Relaxed surfaces of Y2RhAs2Cu (Pmmn)

Miller indices refer to the conventional cell with roughly a = 4.2 Å, b = 7.7 Å, c = 7.3 Å. A slab's termination, or an adsorbate's site, needn't be the most stable one. Unless it was free, the lattice is the bulk crystal's, which may come from another functional.

A (011) slab (8 As, 4 Cu, 4 Rh and 8 Y atoms), relaxed in r2SCAN:
24
Lattice="4.1861 0 0 0 10.5211 0 0 0 24.1963" pbc="T T F"
As 3.14 1.15 7.75
Cu 1.047 6.531 7.909
Y 3.14 4.173 8.244
Y 1.047 9.752 8.255
As 3.14 7.311 8.425
Rh 1.047 2.318 8.503
Rh 3.14 9.03 10.245
As 1.047 3.812 10.438
Y 3.14 1.526 10.666
Y 1.047 6.945 10.887
Cu 3.14 4.594 11.238
As 1.047 9.903 11.235
Cu 1.047 0.942 12.958
As 3.14 6.154 12.961
Y 3.14 9.112 13.309
Y 1.047 4.009 13.53
As 3.14 1.723 13.758
Rh 1.047 7.027 13.951
Rh 3.14 3.218 15.694
As 1.047 8.745 15.772
Y 3.14 6.305 15.941
Y 1.047 1.362 15.952
Cu 3.14 9.526 16.287
As 1.047 4.386 16.447

A (011) slab (8 As, 4 Cu, 4 Rh and 8 Y atoms), relaxed in r2SCAN:
24
Lattice="4.1861 0 0 0 10.5211 0 0 0 24.0433" pbc="T T F"
As 1.047 3.721 7.77
Rh 3.14 9.074 7.818
Y 3.14 1.685 8.14
As 1.047 10.059 8.314
Cu 3.14 4.658 8.403
Y 1.047 6.984 8.356
Cu 1.047 0.888 10.28
As 3.14 6.076 10.308
Y 3.14 9.148 10.564
Y 1.047 4.001 10.771
As 3.14 1.723 11.113
Rh 1.047 7.063 11.152
Rh 3.14 3.458 12.892
As 1.047 8.798 12.93
Y 3.14 6.52 13.272
Y 1.047 1.373 13.479
As 1.047 4.445 13.735
Cu 3.14 9.633 13.763
Cu 1.047 5.864 15.641
As 3.14 0.462 15.729
Y 3.14 3.537 15.688
Y 1.047 8.836 15.903
Rh 1.047 1.447 16.225
As 3.14 6.8 16.274

A (121) slab (16 As, 8 Cu, 8 Rh and 16 Y atoms), relaxed in r2SCAN:
48
Lattice="8.3653 0 0 4.1895 10.5252 0 0 0 24.0999" pbc="T T F"
As 7.367 1.557 7.703
As 3.085 1.537 7.759
Rh 9.445 6.747 7.924
Cu 5.168 6.771 7.906
As 7.234 5.882 8.033
Y 5.245 3.514 8.128
Y 9.377 3.607 8.15
Y 11.279 8.948 8.235
Cu 1.019 0.581 8.44
Y 7.462 8.929 8.375
Rh 5.253 0.499 8.52
As 3.205 5.781 8.465
Rh 7.294 4.387 10.082
Cu 3.106 4.321 10.342
As 5.134 9.528 10.263
As 9.487 9.598 10.502
Y 9.267 6.506 10.598
Y 3.189 1.202 10.671
Y 7.252 1.316 10.68
Y 5.35 6.472 10.821
As 5.184 3.492 11.098
As 9.398 3.471 11.158
Rh 7.277 8.729 11.195
Cu 11.517 8.675 11.238
Cu 1.037 1.85 12.862
Rh 5.277 1.796 12.905
As 3.156 7.054 12.942
As 7.371 7.033 13.002
Y 7.205 4.053 13.279
Y 5.303 9.209 13.42
Y 9.366 9.323 13.429
Y 3.288 4.019 13.502
As 3.067 0.927 13.598
As 7.421 0.998 13.837
Cu 9.448 6.204 13.758
Rh 5.261 6.138 14.018
As 9.35 4.745 15.635
Rh 7.302 10.026 15.58
Y 5.093 1.597 15.725
Cu 11.536 9.944 15.66
Y 1.276 1.577 15.865
Y 3.177 6.919 15.95
Y 7.309 7.011 15.972
As 5.321 4.643 16.067
Rh 3.11 3.778 16.176
Cu 7.387 3.754 16.194
As 9.47 8.988 16.341
As 5.188 8.968 16.397

A (010) slab (8 As, 4 Cu, 4 Rh and 8 Y atoms), relaxed in r2SCAN:
24
Lattice="4.1861 0 0 0 7.2426 0 0 0 30.4573" pbc="T T F"
Y 3.14 5.269 7.953
Cu 3.14 0.639 9.4
Rh 1.047 4.307 9.357
As 1.047 6.775 9.482
As 3.14 2.97 9.707
Y 1.047 1.889 11.419
Y 3.14 5.411 11.404
Rh 3.14 3.052 13.232
As 3.14 0.576 13.349
As 1.047 4.348 13.291
Cu 1.047 6.687 13.342
Y 1.047 1.986 15.165
Y 3.14 5.257 15.293
Cu 3.14 0.556 17.115
As 1.047 6.666 17.108
As 3.14 2.895 17.166
Rh 1.047 4.19 17.225
Y 3.14 5.354 19.038
Y 1.047 1.831 19.054
As 1.047 4.273 20.751
As 3.14 0.468 20.975
Rh 3.14 2.936 21.1
Cu 1.047 6.603 21.058
Y 1.047 1.973 22.505

A (120) slab (16 As, 8 Cu, 8 Rh and 16 Y atoms), relaxed in r2SCAN:
48
Lattice="7.2426 0 0 0 11.3284 0 0 0 25.248" pbc="T T F"
As 4.208 1.176 7.576
As 6.764 6.848 7.751
Cu 6.459 0.921 7.928
Y 5.235 3.898 7.927
Rh 4.339 6.617 7.899
Y 5.371 9.378 7.9
As 2.762 5.063 8.922
Cu 0.462 5.081 8.999
Rh 3.126 10.686 8.97
As 0.638 10.782 9.028
Y 1.944 2.195 9.121
Y 1.938 7.91 9.159
Y 5.321 6.422 10.448
Rh 4.166 3.66 10.476
Cu 6.697 9.262 10.504
Y 5.309 0.815 10.56
As 6.669 3.606 10.552
As 4.328 9.339 10.615
Y 1.902 10.535 11.818
Cu 0.565 2.058 11.929
As 2.909 2.067 11.915
Y 1.924 4.947 11.9
Rh 3.027 7.705 11.917
As 0.559 7.758 11.966
Rh 4.215 0.53 13.331
As 6.684 0.477 13.282
Y 5.319 3.288 13.348
As 4.334 6.167 13.333
Cu 6.678 6.177 13.319
Y 5.34 9.028 13.43
As 2.914 10.224 14.633
As 0.574 4.629 14.696
Y 1.933 7.42 14.688
Cu 0.545 10.301 14.744
Y 1.921 1.813 14.8
Rh 3.077 4.574 14.772
Y 5.305 0.325 16.089
Y 5.299 6.04 16.127
Cu 6.781 3.153 16.249
As 6.605 8.781 16.22
As 4.481 3.172 16.326
Rh 4.117 8.877 16.278
Rh 2.904 1.618 17.349
Y 2.008 4.337 17.321
Cu 0.783 7.314 17.32
Y 1.871 10.185 17.348
As 0.479 1.386 17.497
As 3.034 7.058 17.672
